Relaxed structures from a DFT study of Bi on Ga's site in GaAlAs2 (P-4m2)

They can include metastable forms and reference structures, such as a clean host or a free molecule. Learned potentials proposed many of the starting structures, and made any amorphous part.

A periodic cell (Al12As24BiGa11, charge +2), relaxed in r2SCAN:
48
Lattice="-4.0142 -8.0284 -5.6691 4.0142 -8.0284 5.6691 -8.0284 4.0142 5.6691" pbc="T T T"
Al -6.086 -6.034 -2.782
As -2.022 -12.045 -1.417
As -6.016 -8.031 -1.4
As -2.008 -8.029 -1.398
As -5.992 -4.005 -1.43
As -2.017 -4.013 -1.423
Ga -4.011 -8.024 0.018
Ga -4.01 -4.033 0.013
Ga -7.944 -4.018 0.053
As -3.998 -10.041 1.412
As -0.022 -10.017 1.414
As -8.012 -6.034 1.42
As -4.014 -6.025 1.424
As -0.021 -6.04 1.419
As -8.013 -1.993 1.411
As -4.025 -2.026 1.419
As 0.004 -13.875 1.55
As 0.002 -2.192 1.56
Al -6.021 -9.961 2.777
Al -2.013 -10.029 2.84
Al -6.01 -6.011 2.834
Al -2.019 -6.018 2.834
Al -6.021 -2.013 2.84
Al -9.957 -6.01 2.885
Al -9.958 -2.024 2.881
Al -2.08 -2.001 2.887
As -5.808 -12.036 4.101
As 1.797 -8.028 4.094
As -6.021 -8.015 4.238
As -2.032 -8.023 4.233
As -6.022 -4.014 4.236
As -2.008 -4.025 4.244
As -6.013 -0.006 4.242
Ga -8.025 -7.958 5.625
Ga -4.023 -4.015 5.648
Ga -8.023 -0.072 5.628
Ga -4.024 -8.024 5.66
Ga -0.085 -8.043 5.711
Ga -8.01 -4.012 5.658
Ga -0.016 -4.001 5.662
Ga -4.017 0.002 5.667
As -4.011 -6.015 7.065
As 0.011 -6.014 7.066
As -4.012 -2.014 7.064
Al -6.021 -6.087 8.44
Al -2.005 -6.086 8.449
Al -6.018 -1.938 8.438
Bi -4.014 -4.021 11.313

A periodic cell (Al12As24BiGa11), relaxed in r2SCAN:
48
Lattice="-4.0142 -8.0284 -5.6691 4.0142 -8.0284 5.6691 -8.0284 4.0142 5.6691" pbc="T T T"
Al -1.968 -10.074 -2.766
Al -6.07 -5.981 -2.769
Al -1.964 -5.955 -2.773
As -1.967 -8.008 -1.452
As -1.999 -12.08 -1.383
As -6.005 -8.017 -1.417
As -5.976 -3.986 -1.37
As -1.965 -3.972 -1.363
Ga -4.024 -12.037 0.015
Ga -0.007 -12.003 0.006
Ga -8.011 -8.028 0.005
Ga -3.963 -8.001 -0.034
Bi -11.92 -4.021 0.025
Ga -7.956 -3.998 0.042
Ga -3.972 -4.013 0.034
As -3.973 -9.993 1.376
As -0.004 -10.02 1.406
As -8.032 -6.027 1.433
As -4.005 -6.025 1.429
As -0.009 -6.045 1.415
As -8.034 -1.98 1.434
As -4.015 -2.007 1.44
As -0.011 -13.789 1.624
As -0.019 -2.275 1.646
Al -5.973 -9.976 2.766
Al -1.999 -10.04 2.837
Al -6.016 -6.019 2.839
Al -2.005 -6.018 2.848
Al -6.023 -2.002 2.847
Al -2.063 -2.038 2.916
As -5.676 -12.035 3.984
As 1.851 -8.039 4.104
As -6.037 -8.029 4.247
As -2.027 -8.035 4.239
As -6.004 -4.013 4.247
As -2.041 -4.042 4.299
As -6.008 0.003 4.259
Ga -0.019 -8.056 5.659
Ga -4.024 -8.028 5.651
Ga -8.005 -4.013 5.669
Ga -4.028 -4.039 5.716
Ga -8.001 -0.043 5.692
As -4.015 -6.056 7.107
As 0.034 -6.054 7.053
As -4.011 -2.003 7.097
Al -1.962 -6.074 8.447
Al -6.034 -6.062 8.472
Al -6.032 -1.981 8.474

A periodic cell (Al12As24BiGa11, charge -2), relaxed in r2SCAN:
48
Lattice="-4.0142 -8.0284 -5.6691 4.0142 -8.0284 5.6691 -8.0284 4.0142 5.6691" pbc="T T T"
Bi -4.457 -7.696 -4.952
Al -6.022 -6.167 -2.932
As -2.001 -7.992 -1.466
As -1.969 -12.092 -1.406
As -6.051 -8.072 -1.39
As -6.086 -4.097 -1.435
As -1.919 -3.954 -1.345
Ga -8.091 -4.011 -0.055
Ga -4.028 -4.011 -0.052
Ga -4 -8.033 -0.024
Ga -8.019 -8.053 0.058
As 0.016 -9.938 1.347
As -3.979 -10.049 1.362
As -8.042 -6.011 1.425
As -4.002 -6.012 1.384
As 0.024 -5.977 1.397
As -8.027 -2.011 1.396
As -4.005 -2.011 1.38
As 0.038 -2.225 1.612
As 0.047 -13.108 1.958
Al -5.96 -10.138 2.799
Al -1.977 -10.125 2.792
Al -6.008 -6.017 2.789
Al -1.997 -6.04 2.803
Al -6.001 -1.995 2.796
Al -9.982 -6.06 2.903
Al -2.025 -2.041 2.85
Al -9.959 -1.908 2.867
As -5.974 -8.054 4.143
As 1.916 -8.064 4.143
As -6.069 -12.074 4.214
As -2.037 -8.081 4.168
As -6.021 -4.007 4.207
As -5.969 0.005 4.215
As -2.042 -4.062 4.253
Ga -0.029 -8.05 5.588
Ga -4.008 -8.047 5.627
Ga -7.942 -7.934 5.571
Ga -4.037 -4.05 5.68
Ga 0.001 -4.043 5.65
Ga -8.024 -3.925 5.651
Ga -7.944 0.033 5.669
As -0.017 -6.07 7.022
As -4.009 -6.065 7.07
As -4.01 -2.048 7.103
Al -6.025 -6.056 8.456
Al -1.962 -5.984 8.472
Al -6.016 -2.034 8.485

A periodic cell (Al12As24BiGa11, charge -2, atomic moments summing to 1 μB), relaxed in r2SCAN:
48
Lattice="-4.0142 -8.0284 -5.6691 4.0142 -8.0284 5.6691 -8.0284 4.0142 5.6691" pbc="T T T"
Bi -3.989 -7.435 -5.047
Al -2.023 -10.089 -2.807
Al -6.046 -6.043 -2.841
Al -2.033 -6.016 -2.844
As -2.008 -8.036 -1.46
As -2.019 -12.113 -1.449
As -6.018 -8.062 -1.443
As -6.093 -4.033 -1.359
As -1.922 -4.025 -1.378
Ga -3.996 -8.046 -0.022
Ga -8.082 -4.009 0.017
Ga -3.997 -4.024 -0.033
As -0.009 -9.929 1.324
As -3.998 -10.061 1.383
As -8.057 -6.043 1.425
As -4.014 -6.036 1.4
As 0.01 -5.991 1.397
As -8.062 -2.003 1.42
As -4.007 -2.016 1.392
As 0.015 -2.113 1.478
As -0.03 -12.954 2.053
Al -5.992 -10.115 2.807
Al -1.978 -10.104 2.802
Al 1.958 -10.099 2.794
Al 1.99 -6.115 2.827
Al -6.027 -6.033 2.803
Al -1.998 -6.05 2.809
Al -1.996 -2.06 2.824
Al -6.017 -2.012 2.795
As -5.991 -12.1 4.187
As -6.007 -8.062 4.178
As -2.019 -8.074 4.197
As 2.014 -8.123 4.176
As -2.026 -4.06 4.25
As -6.031 -4.018 4.205
As -6.001 -0.025 4.223
Ga -4.015 -8.051 5.637
Ga 0.036 -8.073 5.566
Ga -8.024 -7.935 5.56
Ga -8.042 -3.924 5.645
Ga 0.005 -4.06 5.665
Ga -4.035 -4.048 5.666
Ga -7.979 0.016 5.694
Ga -4.004 -0.028 5.672
As 0.011 -6.096 7.035
As -4.027 -6.065 7.07
As -4.018 -2.044 7.087
Al -1.98 -6.052 8.465

A periodic cell (Al12As24BiGa11, charge -4), relaxed in r2SCAN:
48
Lattice="-4.0142 -8.0284 -5.6691 4.0142 -8.0284 5.6691 -8.0284 4.0142 5.6691" pbc="T T T"
Bi -4.056 -7.313 -4.681
Al -2.181 -6.099 -2.974
Al -5.92 -6.102 -2.93
Al -2.049 -10.073 -2.803
As -2.03 -12.127 -1.485
As -6.043 -8.053 -1.4
As -2.003 -8.022 -1.444
As -6.092 -4.087 -1.365
As -1.92 -4.115 -1.416
Ga -3.994 -8.064 -0.015
Ga -0.029 -7.827 -0.041
Ga -8.112 -4.012 -0.01
Ga -3.982 -4.036 -0.042
Ga -8.012 -8.081 0.057
As -0.011 -9.811 1.248
As -3.986 -10.082 1.393
As -8.076 -6.032 1.441
As -4.008 -6.045 1.411
As 0.032 -5.929 1.415
As -8.082 -2.013 1.425
As -3.997 -2.024 1.388
As 0.007 -2.072 1.458
As -0.036 -12.637 2.01
Al -5.985 -10.172 2.822
Al -1.924 -10.171 2.769
Al 1.894 -10.156 2.773
Al -1.987 -6.065 2.816
Al -6.034 -6.027 2.797
Al -6.017 -1.998 2.776
Al -1.98 -2.038 2.836
Al 1.993 -6.199 2.87
As -5.989 -8.068 4.148
As -6.079 -12.117 4.233
As 2.075 -8.211 4.189
As -1.991 -8.115 4.179
As -6.03 -4.001 4.196
As -5.985 -0.025 4.225
As -2.028 -4.066 4.258
Ga 0.092 -8.082 5.542
Ga -8.03 -7.826 5.48
Ga -3.992 -8.077 5.63
Ga -4.044 -4.084 5.68
Ga 0.022 -4.083 5.674
Ga -7.989 0.044 5.679
As 0.04 -6.113 7.037
As -4.031 -6.104 7.078
As -4.03 -2.093 7.115
Al -1.949 -6.029 8.467

A periodic cell (Al12As24BiGa11, charge -3, atomic moments summing to 0.6 μB), relaxed in r2SCAN:
48
Lattice="-4.0142 -8.0284 -5.6691 4.0142 -8.0284 5.6691 -8.0284 4.0142 5.6691" pbc="T T T"
Bi -4.105 -7.475 -4.685
Al -2.11 -6.03 -2.956
Al -5.97 -6.115 -2.931
Al -2.021 -10.09 -2.791
As -2.006 -12.119 -1.456
As -2.023 -8.012 -1.473
As -6.047 -8.064 -1.402
As -6.097 -4.09 -1.381
As -1.935 -4.055 -1.405
Ga -4 -8.057 -0.018
Ga -8.109 -4.008 -0.023
Ga -4.003 -4.026 -0.041
As 0.009 -9.864 1.298
As -3.98 -10.072 1.386
As -8.07 -6.027 1.431
As -4.008 -6.036 1.399
As 0.026 -5.961 1.399
As -8.065 -2.008 1.406
As -4.001 -2.014 1.385
As 0.006 -2.173 1.525
As -0.034 -12.763 2.011
Al -5.98 -10.157 2.805
Al -1.941 -10.156 2.785
Al 1.953 -10.091 2.8
Al -1.99 -6.057 2.806
Al 2.001 -6.146 2.845
Al -6.027 -6.024 2.786
Al -6.016 -1.997 2.78
Al -2.008 -2.058 2.852
As -5.973 -8.061 4.138
As -6.08 -12.092 4.227
As -1.992 -8.098 4.173
As 2.074 -8.13 4.218
As -6.031 -4.005 4.192
As -5.991 -0.011 4.214
As -2.031 -4.075 4.263
Ga -7.989 -7.863 5.503
Ga -3.988 -8.06 5.622
Ga 0.063 -8.065 5.556
Ga -8.057 -3.869 5.62
Ga -4.045 -4.071 5.675
Ga 0.019 -4.071 5.669
Ga -7.99 0.023 5.657
Ga -4.013 -0.036 5.709
As 0.012 -6.097 7.036
As -4.025 -6.086 7.072
As -4.023 -2.066 7.097
Al -1.966 -6.008 8.468

A periodic cell (Al12As24BiGa11, charge -1, atomic moments summing to 0.6 μB), relaxed in r2SCAN:
48
Lattice="-4.0142 -8.0284 -5.6691 4.0142 -8.0284 5.6691 -8.0284 4.0142 5.6691" pbc="T T T"
Al -2.015 -10.066 -2.814
Al -6.103 -5.968 -2.785
Al -2.011 -5.963 -2.811
As -1.996 -8.011 -1.478
As -1.994 -12.072 -1.411
As -6.034 -8.019 -1.441
As -5.98 -3.979 -1.378
As -1.976 -3.983 -1.39
Ga -3.98 -7.997 -0.056
Ga -0.014 -11.991 -0.018
Ga -0.01 -8.036 -0.011
Ga -0.003 -4.082 0.002
Ga -7.99 -3.996 0.001
Ga -3.971 -4.01 0.019
Bi -11.496 -4.044 0.358
As -3.98 -9.987 1.345
As 0.001 -10.014 1.394
As -0.001 -6.064 1.406
As -8.057 -6.026 1.401
As -4.018 -6.025 1.414
As -8.067 -1.989 1.411
As -4.04 -1.993 1.41
As -0.055 -13.713 1.638
As -0.079 -2.392 1.689
Al -5.99 -9.981 2.724
Al -2.003 -10.038 2.813
Al 1.984 -10.025 2.838
Al -6.039 -6.021 2.814
Al -2.006 -6.021 2.827
Al -6.049 -1.998 2.816
Al 1.987 -6.06 2.851
Al -2.108 -2.055 2.906
As -5.655 -12.034 3.896
As 2.057 -8.052 4.222
As -6.04 -8.036 4.215
As -2.007 -8.035 4.223
As -6.035 -4.012 4.223
As -6.038 0.012 4.23
As -2.064 -4.052 4.302
Ga 0.061 -8.053 5.58
Ga -4.022 -8.038 5.632
Ga -4.054 -4.042 5.707
Ga -0.003 -4.02 5.665
Ga -4.027 -0.005 5.653
As 0.015 -6.075 7.023
As -4.051 -6.063 7.08
As -4.041 -2.001 7.079
Al -1.988 -6.07 8.4

A periodic cell (Al12As24BiGa11, charge +1, atomic moments summing to 0.5 μB), relaxed in r2SCAN:
48
Lattice="-4.0142 -8.0284 -5.6691 4.0142 -8.0284 5.6691 -8.0284 4.0142 5.6691" pbc="T T T"
Al -6.084 -6.005 -2.782
As -2.012 -12.063 -1.411
As -6.009 -8.028 -1.423
As -1.989 -8.017 -1.431
As -5.994 -3.992 -1.408
As -1.991 -3.984 -1.399
Ga -3.991 -8.014 -0.017
Ga -7.956 -4.008 0.044
Ga -3.996 -4.02 0.012
As -3.991 -10.019 1.386
As -0.017 -10.011 1.398
As -8.02 -6.035 1.417
As -4.011 -6.024 1.415
As -0.018 -6.03 1.404
As -8.026 -1.986 1.418
As -4.022 -2.015 1.419
As -0.003 -13.805 1.595
As -0.001 -2.224 1.587
Al -6 -9.979 2.767
Al -2.009 -10.034 2.828
Al -6.013 -6.02 2.828
Al -2.014 -6.019 2.83
Al -6.023 -2.01 2.834
Al -9.974 -6.032 2.885
Al -9.974 -1.977 2.888
Al -2.067 -2.023 2.884
As -5.764 -12.043 4.056
As 1.8 -8.032 4.079
As -6.034 -8.027 4.234
As -2.041 -8.03 4.226
As -6.017 -4.016 4.232
As -6.01 -0.005 4.24
As -2.027 -4.034 4.26
Ga -8.035 -7.965 5.641
Ga -4.032 -8.027 5.648
Ga -8.011 -0.046 5.647
Bi -7.999 -12.025 5.669
Ga -0.066 -8.047 5.672
Ga -8.01 -4.002 5.657
Ga -4.028 -4.028 5.67
Ga -0.014 -4.005 5.661
Ga -4.005 -0.002 5.658
As -4.017 -6.035 7.077
As 0.018 -6.031 7.051
As -4.012 -2.011 7.07
Al -6.034 -6.073 8.443
Al -1.988 -6.081 8.441
Al -6.031 -1.958 8.442

A periodic cell (Al12As24BiGa11, charge -1, atomic moments summing to 0.5 μB), relaxed in r2SCAN:
48
Lattice="-4.0142 -8.0284 -5.6691 4.0142 -8.0284 5.6691 -8.0284 4.0142 5.6691" pbc="T T T"
Al -6.056 -5.989 -2.81
As -6.012 -8.038 -1.457
As -1.995 -8.032 -1.457
As -1.993 -12.124 -1.391
As -6.077 -3.996 -1.38
As -1.962 -3.956 -1.362
Ga -8.004 -8.039 -0.008
Ga -3.998 -8.036 -0.028
Ga -8.094 -4.003 -0.007
Ga -4.022 -4.015 -0.012
Bi -0.35 0.049 0.411
As -4.017 -10.043 1.379
As -0.029 -10.025 1.353
As -8.035 -6.027 1.41
As -4.016 -6.027 1.395
As -0.024 -6.037 1.369
As -8.041 -2.005 1.423
As -4.004 -2.007 1.393
As 0.039 -13.569 1.737
As 0.051 -2.38 1.661
Al -6.009 -10.076 2.798
Al -2.018 -10.064 2.807
Al -6.019 -6.031 2.808
Al -2.013 -6.029 2.814
Al -6.007 -2.013 2.807
Al -9.966 -6.096 2.91
Al -2.024 -2.054 2.85
Al -9.967 -1.938 2.918
As 1.785 -8.061 4.007
As -6.025 -12.06 4.181
As -6.026 -8.052 4.199
As -2.061 -8.05 4.202
As -6.031 -4.023 4.218
As -5.99 -0.005 4.211
As -2.059 -4.052 4.269
Ga -8.013 -7.993 5.621
Ga -4.034 -8.048 5.642
Ga -0.041 -8.045 5.603
Ga -7.976 -0.039 5.644
Ga -8.028 -4.008 5.663
Ga -4.051 -4.047 5.684
Ga -0.02 -4.04 5.661
As -4.027 -6.062 7.077
As 0.009 -6.062 7.052
As -4.023 -2.019 7.073
Al -6.063 -6.081 8.422
Al -6.057 -2.005 8.429
Al -1.987 -6.02 8.468

A periodic cell (Al12As24BiGa11, charge -1, atomic moments summing to 0.5 μB), relaxed in r2SCAN:
48
Lattice="-4.0142 -8.0284 -5.6691 4.0142 -8.0284 5.6691 -8.0284 4.0142 5.6691" pbc="T T T"
Al -6.022 -5.984 -2.83
As -5.996 -8.02 -1.452
As -1.976 -12.096 -1.382
As -1.975 -8.002 -1.447
As -6.051 -3.989 -1.387
As -1.944 -3.922 -1.353
Ga -7.987 -8.027 0.003
Ga -3.988 -8.023 -0.03
Ga -8.067 -3.982 -0.012
Ga -4.009 -3.999 -0.009
Bi -0.373 0.055 0.399
As -4.01 -10.021 1.382
As -0.017 -9.999 1.363
As -8.015 -6.009 1.409
As -4.003 -6.017 1.393
As -0.014 -6.01 1.373
As -8.015 -1.986 1.428
As -3.987 -1.992 1.399
As 0.083 -13.589 1.705
As 0.074 -2.361 1.677
Al -5.996 -10.068 2.82
Al -2.014 -10.045 2.813
Al -6.004 -6.012 2.81
Al -2.007 -6.017 2.817
Al -5.987 -1.994 2.816
Al -9.943 -6.065 2.918
Al -2.007 -2.042 2.863
Al -9.933 -1.904 2.932
As 1.753 -8.03 3.997
As -6.002 -12.036 4.201
As -6.012 -8.029 4.207
As -2.067 -8.034 4.213
As -6.012 -4.006 4.224
As -5.971 0.015 4.224
As -2.047 -4.04 4.271
Ga -7.999 -7.951 5.632
Ga -0.054 -8.03 5.608
Ga -4.035 -8.025 5.659
Ga -8.009 -3.987 5.669
Ga -4.031 -4.032 5.689
Ga -0.009 -4.023 5.663
Ga -7.963 -0.011 5.655
As -4.005 -6.036 7.095
As 0.019 -6.044 7.053
As -4.005 -2.008 7.084
Al -6.045 -6.046 8.433
Al -6.045 -1.975 8.433
Al -1.966 -5.985 8.497

A periodic cell (Al24As48BiGa23, charge +2), relaxed in r2SCAN:
96
Lattice="8.0284 0 -11.3381 4.0142 12.0426 -5.6691 8.0284 4.0142 11.3381" pbc="T T T"
As 10.041 8.01 -12.742
As 10.041 12.039 -12.74
As 14.051 12.041 -12.746
Ga 12.05 8.033 -11.322
Ga 12.049 12.038 -11.318
As 8.031 6.042 -9.905
As 12.05 6.023 -9.916
As 8.05 10.035 -9.929
As 12.045 10.035 -9.909
As 16.04 14.045 -9.93
As 8.034 2.207 -9.781
Al 10.05 6.026 -8.507
Al 10.044 10.027 -8.499
Al 14.055 10.031 -8.506
Al 14.047 14.039 -8.5
Al 10.113 2.019 -8.439
As 6.23 12.043 -7.22
As 6.027 4.029 -7.076
As 10.04 4.039 -7.07
As 6.04 8.017 -7.088
As 10.04 8.024 -7.092
As 14.048 8.029 -7.096
As 10.073 12.042 -7.103
As 14.049 12.036 -7.096
Ga 8.033 4.006 -5.653
Ga 12.061 4.016 -5.668
Ga 8.05 8.014 -5.666
Ga 12.047 8.038 -5.68
Ga 12.064 12.043 -5.657
Ga 16.042 12.027 -5.674
Ga 8.132 12.042 -5.618
As 4.036 2.005 -4.263
As 12.024 6.027 -4.262
As 16.055 10.032 -4.25
As 8.029 2.001 -4.242
As 4.016 5.993 -4.233
As 8.036 6.016 -4.246
As 8.041 10.021 -4.247
As 12.048 10.033 -4.25
As 12.042 14.05 -4.248
As 16.047 14.031 -4.247
As 4.019 9.828 -4.114
Al 14.042 6.093 -2.893
Al 6.028 2.014 -2.83
Al 6.034 6.016 -2.836
Al 10.034 6.029 -2.829
Al 6.098 10.02 -2.772
Al 10.052 10.033 -2.832
Al 14.049 10.046 -2.843
Al 18.054 10.04 -2.843
Al 10.05 14.045 -2.827
Al 14.037 14.046 -2.832
Al 17.995 14.04 -2.777
As 13.841 4.013 -1.556
As 2.025 4.024 -1.42
As 6.021 4.017 -1.424
As 10.006 4.012 -1.434
As 6.027 8.003 -1.402
As 10.032 8.032 -1.421
As 14.039 8.041 -1.421
As 10.037 12.037 -1.425
As 14.044 12.042 -1.423
Ga 16.059 8.116 -0.051
Ga 4.032 4.026 0.005
Ga 8.014 4.013 0.006
Bi 16.053 4.015 -0.002
Ga 8.04 8.022 0.015
Ga 12.028 8.035 -0.003
Ga 8.044 12.028 0.002
Ga 12.039 12.03 -0.009
Ga 16.046 12.045 -0.009
Ga 11.944 4.01 0.052
As 4.028 2.017 1.424
As 8.024 6.016 1.422
As 12.03 6.03 1.424
As 8.031 10.031 1.422
As 12.039 10.032 1.418
As 12.046 14.051 1.403
Al 6.025 6.023 2.836
Al 10.019 6.019 2.839
Al 10.033 10.021 2.827
Al 14.04 10.029 2.825
Al 10.031 13.975 2.777
Al 14.058 13.978 2.777
Al 13.98 6.024 2.892
As 6.023 4.014 4.241
As 10.033 4.011 4.241
As 10.029 8.024 4.245
As 10.025 12.027 4.249
Ga 8.026 4.016 5.65
Ga 12.046 11.946 5.617
Ga 12.026 4.01 5.663
Ga 8.02 8.038 5.658
Ga 12.031 8.026 5.657
As 8.03 6.02 7.074
Al 10.045 6.091 8.445

A periodic cell (Al24As48BiGa23), relaxed in r2SCAN:
96
Lattice="8.0284 0 -11.3381 4.0142 12.0426 -5.6691 8.0284 4.0142 11.3381" pbc="T T T"
Al 10.006 10 -14.124
As 10.041 12.045 -12.767
As 14.038 12.034 -12.773
As 10.026 7.999 -12.734
Ga 8.027 4.092 -11.338
Ga 8.033 8.024 -11.338
Ga 12.049 8.027 -11.329
Ga 8.039 12.041 -11.337
Ga 12.041 12.047 -11.336
As 12.051 6.02 -9.908
As 8.028 6.062 -9.899
As 8.06 10.023 -9.949
As 12.06 10.04 -9.917
As 16.043 14.027 -9.944
As 8.039 2.274 -9.726
Al 6.065 10.006 -8.555
Al 5.992 2.045 -8.456
Al 6.024 6.033 -8.498
Al 10.043 6.032 -8.499
Al 10.048 10.046 -8.514
Al 14.065 10.042 -8.503
Al 14.057 14.05 -8.502
Al 10.08 2.049 -8.441
As 6.325 12.046 -7.281
As 6.018 4.049 -7.067
As 10.07 4.053 -7.05
As 6.026 8.04 -7.086
As 10.027 8.047 -7.102
As 14.049 8.037 -7.091
As 10.113 12.046 -7.09
As 14.083 12.048 -7.086
Ga 4.022 4.018 -5.675
Ga 8.039 4.019 -5.661
Ga 4.023 7.945 -5.668
Ga 8.033 8.031 -5.667
Ga 12.029 8.053 -5.692
Bi 4.021 12.039 -5.673
Ga 8.136 12.046 -5.658
Ga 16.079 12.043 -5.662
Ga 12.092 12.05 -5.658
Ga 12.064 4.034 -5.637
As 4.05 2.023 -4.284
As 12.029 6.066 -4.263
As 8.035 2.01 -4.245
As 4.016 5.977 -4.23
As 8.033 6.027 -4.242
As 8.035 10.036 -4.244
As 12.05 10.04 -4.247
As 16.059 10.036 -4.244
As 12.048 14.056 -4.238
As 16.059 14.053 -4.242
As 4.024 9.755 -4.05
Al 2.055 2.044 -2.886
Al 14.025 6.07 -2.87
Al 6.031 2.011 -2.833
Al 2.007 6.016 -2.832
Al 6.029 6.019 -2.826
Al 10.037 6.031 -2.828
Al 6.065 9.985 -2.777
Al 10.044 10.038 -2.833
Al 14.051 10.043 -2.832
Al 14.052 14.05 -2.827
As 13.783 4.017 -1.607
As 2.001 4.011 -1.419
As 6 4.014 -1.417
As 9.985 4.018 -1.422
As 6.058 7.994 -1.37
As 10.04 8.034 -1.415
As 14.054 8.042 -1.413
As 10.038 12.044 -1.424
As 14.05 12.044 -1.417
Ga 4.002 4.014 0.006
Ga 7.997 4.013 0.004
Ga 11.966 4.018 0.009
Ga 8.055 8.007 0.038
Ga 12.042 8.033 0.004
Ga 8.018 12.032 -0.025
Ga 12.042 12.04 0
As 4.019 2.01 1.43
As 8.034 6.002 1.446
As 12.043 6.025 1.429
As 8.036 10.039 1.419
As 12.047 10.036 1.427
As 12.051 14.054 1.421
Al 6.028 2.012 2.842
Al 6.025 6.021 2.85
Al 10.04 6.021 2.849
Al 10.038 10.039 2.835
Al 10.013 14.011 2.788
As 10.038 8.035 4.247
As 6.031 4.016 4.262
As 10.049 4.014 4.254
As 10.052 12.042 4.253
Ga 8.041 4.022 5.672
Ga 8.028 8.033 5.666
As 8.034 6.029 7.098

A periodic cell (Al24As48BiGa23, charge -1, atomic moments summing to 0.5 μB), relaxed in r2SCAN:
96
Lattice="8.0284 0 -11.3381 4.0142 12.0426 -5.6691 8.0284 4.0142 11.3381" pbc="T T T"
Al 10.037 6.02 -14.165
As 10.035 12.047 -12.769
As 14.032 12.045 -12.777
As 10.012 7.99 -12.717
Ga 8.033 8.027 -11.324
Ga 12.056 8.028 -11.342
Ga 8.041 12.04 -11.329
Ga 12.041 12.047 -11.342
As 12.042 6.022 -9.915
As 8.026 6.078 -9.888
As 8.067 10.02 -9.947
As 12.053 10.037 -9.921
As 16.07 14.043 -9.916
As 7.98 2.384 -9.69
Al 10.041 2.04 -8.48
Al 6.019 6.031 -8.495
Al 10.043 6.019 -8.49
Al 10.052 10.04 -8.507
Al 14.061 10.041 -8.508
As 6.345 12.046 -7.375
As 6.004 4.057 -7.053
As 6.017 8.04 -7.084
As 10.032 8.037 -7.096
As 14.045 8.036 -7.094
As 10.124 12.047 -7.095
As 14.091 12.047 -7.091
As 10.085 4.032 -7.046
Ga 4.024 4.01 -5.659
Ga 8.045 4.023 -5.67
Ga 8.03 8.036 -5.669
Ga 12.033 8.035 -5.672
Ga 8.105 12.04 -5.706
Ga 12.098 12.047 -5.667
Ga 16.086 12.051 -5.658
Ga 12.069 4.04 -5.623
Bi 4.447 12.028 -5.335
As 4.054 2.021 -4.279
As 8.045 2.012 -4.25
As 8.01 10.046 -4.257
As 4.015 5.962 -4.225
As 8.035 6.03 -4.244
As 12.056 6.054 -4.227
As 12.04 10.042 -4.247
As 16.061 10.039 -4.244
As 12.036 14.049 -4.237
As 16.045 14.063 -4.245
As 3.961 9.628 -3.996
Al 6.04 2.011 -2.837
Al 10.053 2.016 -2.832
Al 6.031 6.02 -2.823
Al 10.041 6.028 -2.826
Al 14.047 6.001 -2.809
Al 6.023 10.005 -2.805
Al 10.021 10.035 -2.844
Al 14.045 10.045 -2.838
Al 14.042 14.05 -2.83
Al 17.997 14.001 -2.77
As 1.996 4.012 -1.418
As 6.01 4.01 -1.416
As 10.018 4.02 -1.412
As 14.045 4.019 -1.414
As 6.07 8.008 -1.381
As 10.036 8.035 -1.412
As 14.048 8.04 -1.429
As 10.02 12.041 -1.427
As 14.05 12.044 -1.416
Ga 4.005 4.009 0.004
Ga 8.014 4.009 0.005
Ga 12.049 4.02 -0.029
Ga 8.05 7.997 0.04
Ga 12.047 8.033 0.003
Ga 16.038 8.14 -0.011
Ga 8.004 12.044 -0.006
Ga 12.031 12.046 -0.008
As 4.001 1.994 1.409
As 12.029 6.021 1.421
As 8.038 10.033 1.42
As 12.043 10.041 1.422
As 12.037 14.049 1.423
As 8.036 5.997 1.455
Al 6.005 2.013 2.833
Al 6.016 6.017 2.845
Al 10.035 10.036 2.836
Al 14.087 14.009 2.763
Al 10.041 6.019 2.853
Al 13.986 6.076 2.89
Al 10.03 14.086 2.85
As 10.042 12.047 4.236
As 6.029 4.015 4.261
As 10.049 4.011 4.259
As 10.039 8.034 4.256
Ga 8.041 4.017 5.677
Ga 8.022 8.031 5.668
Ga 12.028 11.93 5.656
As 8.022 6.029 7.094
Al 10.073 6.069 8.432
